Relaxed surfaces of NbAlNi6 (Pm-3m)

Miller indices refer to the conventional cell with roughly a = 7.2 Å. A slab's termination, or an adsorbate's site, needn't be the most stable one. Unless it was free, the lattice is the bulk crystal's, which may come from another functional.

A (111) slab with Al4Ni20 beyond the crystal's formula (Al11Nb7Ni62), relaxed in r2SCAN:
80
Lattice="10.1299 0 0 5.065 8.7728 0 0 0 23.082" pbc="T T F"
Ni 1.252 0.723 7.438
Ni 8.877 0.723 7.438
Al 10.13 2.939 7.437
Ni 5.065 7.326 7.438
Al 7.61 7.303 7.437
Al 12.65 7.303 7.437
Ni 3.838 0.729 7.458
Ni 6.292 0.729 7.458
Ni 2.55 2.959 7.458
Ni 7.58 2.959 7.458
Ni 3.777 5.085 7.458
Ni 6.353 5.085 7.458
Ni 8.885 5.13 7.522
Ni 11.375 5.13 7.522
Ni 10.13 7.286 7.522
Ni 5.065 2.924 7.582
Nb 2.547 1.471 9.397
Nb 7.583 1.471 9.397
Nb 5.065 5.831 9.397
Ni 5.065 1.464 9.531
Ni 10.13 1.477 9.477
Ni 3.8 3.654 9.531
Ni 6.33 3.654 9.531
Ni 8.871 3.673 9.495
Ni 11.388 3.673 9.495
Ni 7.616 5.846 9.495
Al 10.13 5.849 9.492
Ni 12.643 5.846 9.495
Ni 6.344 8.034 9.477
Ni 8.875 8.026 9.495
Ni 11.385 8.026 9.495
Ni 13.916 8.034 9.477
Nb 0 0 11.541
Ni 2.555 0 11.541
Al 5.065 0 11.541
Ni 7.574 0 11.541
Ni 1.278 2.213 11.541
Ni 8.852 2.213 11.541
Al 2.532 4.386 11.541
Al 7.597 4.386 11.541
Ni 10.13 4.391 11.516
Ni 3.787 6.56 11.541
Ni 6.343 6.56 11.541
Ni 8.868 6.577 11.516
Ni 11.392 6.577 11.516
Ni 3.803 2.196 11.566
Ni 6.327 2.196 11.566
Ni 5.065 4.381 11.566
Ni 1.279 0.738 13.605
Ni 3.81 0.746 13.587
Ni 6.32 0.746 13.587
Ni 8.851 0.738 13.605
Ni 2.551 2.926 13.587
Al 5.065 2.924 13.59
Ni 7.579 2.926 13.587
Ni 3.806 5.1 13.587
Ni 6.324 5.1 13.587
Ni 8.865 5.118 13.551
Ni 11.395 5.118 13.551
Ni 5.065 7.296 13.605
Ni 10.13 7.309 13.551
Nb 10.13 2.941 13.685
Nb 7.612 7.302 13.685
Nb 12.648 7.302 13.685
Ni 10.13 5.849 15.5
Ni 10.13 1.446 15.644
Al 2.545 1.469 15.645
Ni 5.065 1.487 15.56
Al 7.585 1.469 15.645
Ni 3.82 3.643 15.56
Ni 6.31 3.643 15.56
Ni 8.842 3.688 15.624
Ni 11.418 3.688 15.624
Al 5.065 5.834 15.645
Ni 7.615 5.814 15.624
Ni 12.645 5.814 15.624
Ni 6.317 8.05 15.644
Ni 8.903 8.044 15.624
Ni 11.357 8.044 15.624
Ni 13.942 8.05 15.644

A (111) slab with Ni8 beyond the crystal's formula (Al9Nb9Ni62), relaxed in r2SCAN:
80
Lattice="10.1299 0 0 5.065 8.7728 0 0 0 23.082" pbc="T T F"
Ni 1.252 0.723 7.406
Ni 3.799 0.698 7.405
Ni 6.326 0.671 7.433
Ni 8.861 0.684 7.436
Ni 2.504 2.941 7.405
Al 10.137 2.931 7.424
Ni 7.635 2.951 7.427
Ni 3.744 5.143 7.433
Ni 6.373 5.136 7.427
Ni 5.023 7.332 7.436
Al 7.607 7.313 7.424
Nb 5.063 2.923 7.465
Ni 8.898 5.137 7.543
Ni 11.393 5.148 7.539
Ni 10.155 7.293 7.539
Ni 12.65 7.303 7.533
Nb 2.534 1.463 9.361
Nb 7.593 1.459 9.383
Nb 5.061 5.846 9.383
Ni 5.066 1.458 9.487
Ni 10.126 1.477 9.469
Ni 3.796 3.658 9.487
Ni 6.343 3.662 9.486
Ni 8.881 3.677 9.509
Ni 11.381 3.681 9.503
Ni 7.625 5.852 9.509
Al 10.138 5.853 9.516
Ni 12.641 5.856 9.516
Ni 6.342 8.031 9.469
Ni 8.879 8.015 9.503
Ni 11.392 8.019 9.516
Ni 13.899 8.024 9.494
Nb 0 0 11.541
Al 5.065 0 11.541
Ni 3.803 2.196 11.526
Ni 6.325 2.2 11.538
Ni 8.85 2.217 11.541
Ni 11.405 2.218 11.524
Al 2.532 4.386 11.541
Ni 5.067 4.378 11.538
Al 7.597 4.386 11.541
Ni 10.128 4.395 11.544
Ni 6.345 6.556 11.541
Ni 8.87 6.573 11.544
Ni 7.623 8.768 11.524
Ni 7.571 0.004 11.558
Ni 3.789 6.555 11.558
Ni 11.392 6.577 11.556
Ni 1.296 0.748 13.588
Ni 8.853 0.742 13.613
Ni 3.802 0.753 13.566
Ni 6.316 0.757 13.579
Ni 2.554 2.916 13.566
Al 5.057 2.92 13.566
Ni 7.57 2.921 13.573
Ni 3.814 5.091 13.579
Ni 6.314 5.095 13.573
Ni 8.852 5.111 13.596
Ni 11.399 5.115 13.595
Ni 5.069 7.296 13.613
Ni 10.129 7.314 13.595
Nb 10.134 2.926 13.699
Nb 7.601 7.313 13.699
Nb 12.661 7.31 13.721
Ni 2.545 1.47 15.549
Ni 5.04 1.48 15.543
Ni 3.802 3.624 15.543
Ni 6.297 3.635 15.539
Ni 10.172 1.441 15.646
Ni 11.451 3.63 15.649
Nb 10.132 5.85 15.617
Ni 6.334 8.089 15.646
Ni 8.869 8.102 15.649
Al 7.588 1.459 15.658
Ni 8.821 3.637 15.655
Al 5.058 5.842 15.658
Ni 7.56 5.821 15.655
Ni 12.691 5.832 15.677
Ni 13.943 8.05 15.676
Ni 11.396 8.075 15.677

A (111) slab with Nb6Ni18 beyond the crystal's formula (Al7Nb13Ni60), relaxed in r2SCAN:
80
Lattice="10.1299 0 0 5.065 8.7728 0 0 0 23.082" pbc="T T F"
Ni 1.258 0.735 7.4
Ni 3.822 0.709 7.402
Ni 6.308 0.709 7.402
Ni 8.872 0.735 7.4
Ni 2.503 2.935 7.42
Ni 7.627 2.935 7.42
Al 10.13 2.928 7.381
Ni 3.778 5.103 7.391
Ni 6.352 5.103 7.391
Ni 5.065 7.31 7.374
Nb 7.625 7.301 7.417
Nb 12.635 7.301 7.417
Nb 5.065 2.909 7.466
Ni 8.903 5.108 7.485
Ni 11.357 5.108 7.485
Ni 10.13 7.281 7.455
Nb 2.537 1.466 9.372
Nb 7.593 1.466 9.372
Nb 5.065 5.839 9.357
Ni 5.065 1.466 9.522
Ni 10.13 1.488 9.494
Ni 3.795 3.655 9.499
Ni 6.334 3.655 9.499
Ni 8.876 3.67 9.507
Ni 11.384 3.67 9.507
Ni 7.615 5.845 9.466
Ni 12.645 5.845 9.466
Al 10.13 5.853 9.465
Ni 6.342 8.034 9.458
Ni 8.871 8.029 9.485
Ni 11.389 8.029 9.485
Ni 13.918 8.034 9.458
Nb 0 0 11.541
Ni 2.553 0 11.541
Al 5.065 0 11.541
Ni 7.577 0 11.541
Al 2.532 4.386 11.541
Ni 5.065 4.376 11.547
Al 7.597 4.386 11.541
Ni 10.13 4.397 11.535
Ni 3.789 6.56 11.528
Ni 6.341 6.56 11.528
Ni 8.871 6.575 11.525
Ni 11.389 6.575 11.525
Ni 3.806 2.198 11.557
Ni 6.324 2.198 11.557
Ni 8.854 2.212 11.554
Ni 11.406 2.212 11.554
Ni 1.277 0.739 13.624
Ni 3.806 0.744 13.597
Ni 6.324 0.744 13.597
Ni 8.853 0.739 13.624
Ni 2.55 2.928 13.616
Al 5.065 2.919 13.617
Ni 7.58 2.928 13.616
Ni 3.811 5.102 13.575
Ni 6.319 5.102 13.575
Ni 8.86 5.118 13.583
Ni 11.399 5.118 13.583
Ni 5.065 7.284 13.588
Ni 10.13 7.307 13.56
Nb 10.13 2.933 13.725
Nb 7.602 7.307 13.71
Nb 12.658 7.307 13.71
Ni 5.065 1.491 15.627
Ni 3.838 3.665 15.598
Ni 6.292 3.665 15.598
Nb 10.13 5.864 15.616
Nb 2.56 1.472 15.665
Nb 7.57 1.472 15.665
Ni 10.13 1.463 15.708
Ni 8.843 3.669 15.691
Ni 11.417 3.669 15.691
Al 5.065 5.845 15.701
Ni 7.567 5.838 15.662
Ni 12.692 5.838 15.662
Ni 6.323 8.038 15.682
Ni 13.937 8.038 15.682
Ni 8.887 8.064 15.68
Ni 11.373 8.064 15.68

A (111) slab with Nb2Ni30 beyond the crystal's formula (Al16Nb18Ni126), relaxed in r2SCAN:
160
Lattice="10.1299 0 0 0 17.5455 0 0 0 23.082" pbc="T T F"
Ni 0 1.44 7.4
Al 2.535 1.463 7.415
Al 7.595 1.463 7.415
Ni 1.301 3.646 7.4
Ni 8.829 3.646 7.4
Ni 2.567 5.836 7.411
Ni 7.563 5.836 7.411
Al 5.065 5.858 7.414
Ni 1.261 8.112 7.419
Ni 3.801 8.097 7.424
Ni 6.329 8.097 7.424
Ni 8.869 8.112 7.419
Ni 3.74 12.401 7.444
Ni 6.389 12.401 7.444
Ni 2.487 14.579 7.438
Ni 7.643 14.579 7.438
Ni 1.227 16.778 7.436
Ni 3.801 16.846 7.43
Ni 6.329 16.846 7.43
Ni 8.903 16.778 7.436
Ni 5.065 1.485 7.534
Ni 3.825 3.648 7.526
Ni 6.305 3.648 7.526
Nb 0 5.875 7.457
Ni 5.065 10.215 7.452
Ni 0 10.257 7.547
Ni 2.52 10.254 7.538
Ni 7.61 10.254 7.538
Ni 0 14.585 7.542
Nb 5.065 14.592 7.476
Ni 1.251 12.418 7.554
Ni 8.879 12.418 7.554
Nb 0 2.924 9.349
Nb 2.528 7.316 9.367
Nb 7.602 7.316 9.367
Nb 5.065 11.699 9.392
Nb 2.531 16.077 9.388
Nb 7.599 16.077 9.388
Ni 1.28 0.733 9.465
Ni 3.808 0.75 9.503
Ni 6.322 0.75 9.503
Ni 8.85 0.733 9.465
Ni 2.559 2.922 9.494
Al 5.065 2.924 9.51
Ni 7.57 2.922 9.494
Ni 1.274 5.115 9.472
Ni 3.814 5.1 9.495
Ni 6.316 5.1 9.495
Ni 8.856 5.115 9.472
Ni 0 7.322 9.485
Ni 5.065 7.303 9.46
Ni 1.257 9.533 9.516
Ni 3.767 9.525 9.492
Ni 6.363 9.525 9.492
Ni 8.873 9.533 9.516
Al 0 11.698 9.515
Ni 2.508 11.691 9.526
Ni 7.622 11.691 9.526
Ni 1.248 13.868 9.528
Ni 3.794 13.885 9.501
Ni 6.336 13.885 9.501
Ni 8.882 13.868 9.528
Ni 0 16.04 9.498
Ni 5.065 16.087 9.489
Nb 0 0 11.541
Ni 2.559 0 11.541
Al 5.065 0 11.541
Ni 7.571 0 11.541
Ni 1.281 2.216 11.52
Ni 3.804 2.196 11.538
Ni 6.326 2.196 11.538
Ni 8.849 2.216 11.52
Ni 0 4.395 11.517
Al 2.531 4.386 11.528
Ni 5.065 4.378 11.533
Al 7.598 4.386 11.528
Ni 1.257 6.573 11.524
Ni 3.787 6.555 11.523
Ni 6.343 6.555 11.523
Ni 8.873 6.573 11.524
Al 0 8.773 11.541
Ni 2.503 8.773 11.541
Nb 5.065 8.773 11.541
Ni 7.627 8.773 11.541
Ni 5.065 13.167 11.549
Ni 3.804 15.349 11.544
Ni 6.326 15.349 11.544
Ni 1.257 10.972 11.558
Ni 3.787 10.99 11.56
Ni 6.343 10.99 11.56
Ni 8.873 10.972 11.558
Ni 0 13.151 11.565
Al 2.531 13.16 11.554
Al 7.598 13.16 11.554
Ni 1.281 15.33 11.562
Ni 8.849 15.33 11.562
Ni 0 1.506 13.584
Ni 5.065 1.459 13.593
Ni 1.248 3.677 13.554
Ni 3.794 3.66 13.581
Ni 6.336 3.66 13.581
Ni 8.882 3.677 13.554
Al 0 5.847 13.568
Ni 2.508 5.854 13.556
Ni 7.622 5.854 13.556
Ni 1.257 8.012 13.566
Ni 3.767 8.02 13.59
Ni 6.363 8.02 13.59
Ni 8.873 8.012 13.566
Ni 0 10.223 13.597
Ni 5.065 10.243 13.622
Ni 1.274 12.43 13.61
Ni 3.814 12.445 13.587
Ni 6.316 12.445 13.587
Ni 8.856 12.43 13.61
Ni 2.559 14.624 13.588
Al 5.065 14.622 13.572
Ni 7.57 14.624 13.588
Ni 1.28 16.812 13.617
Ni 3.808 16.796 13.579
Ni 6.322 16.796 13.579
Ni 8.85 16.812 13.617
Nb 2.531 1.468 13.694
Nb 7.599 1.468 13.694
Nb 5.065 5.847 13.69
Nb 2.528 10.23 13.715
Nb 7.602 10.23 13.715
Nb 0 14.621 13.733
Ni 0 2.96 15.54
Ni 1.251 5.128 15.528
Ni 8.879 5.128 15.528
Ni 0 7.288 15.535
Ni 2.52 7.292 15.545
Ni 7.61 7.292 15.545
Ni 5.065 16.06 15.548
Ni 1.227 0.768 15.646
Ni 8.903 0.768 15.646
Ni 2.487 2.967 15.644
Nb 5.065 2.954 15.606
Ni 7.643 2.967 15.644
Ni 3.74 5.145 15.638
Ni 6.389 5.145 15.638
Ni 5.065 7.33 15.63
Nb 0 11.67 15.625
Ni 3.825 13.898 15.556
Ni 6.305 13.898 15.556
Ni 3.801 0.7 15.652
Ni 6.329 0.7 15.652
Ni 1.261 9.434 15.664
Ni 3.801 9.448 15.658
Ni 6.329 9.448 15.658
Ni 8.869 9.434 15.664
Ni 2.567 11.709 15.671
Al 5.065 11.687 15.668
Ni 7.563 11.709 15.671
Ni 1.301 13.9 15.682
Ni 8.829 13.9 15.682
Ni 0 16.105 15.682
Al 2.535 16.083 15.667
Al 7.595 16.083 15.667
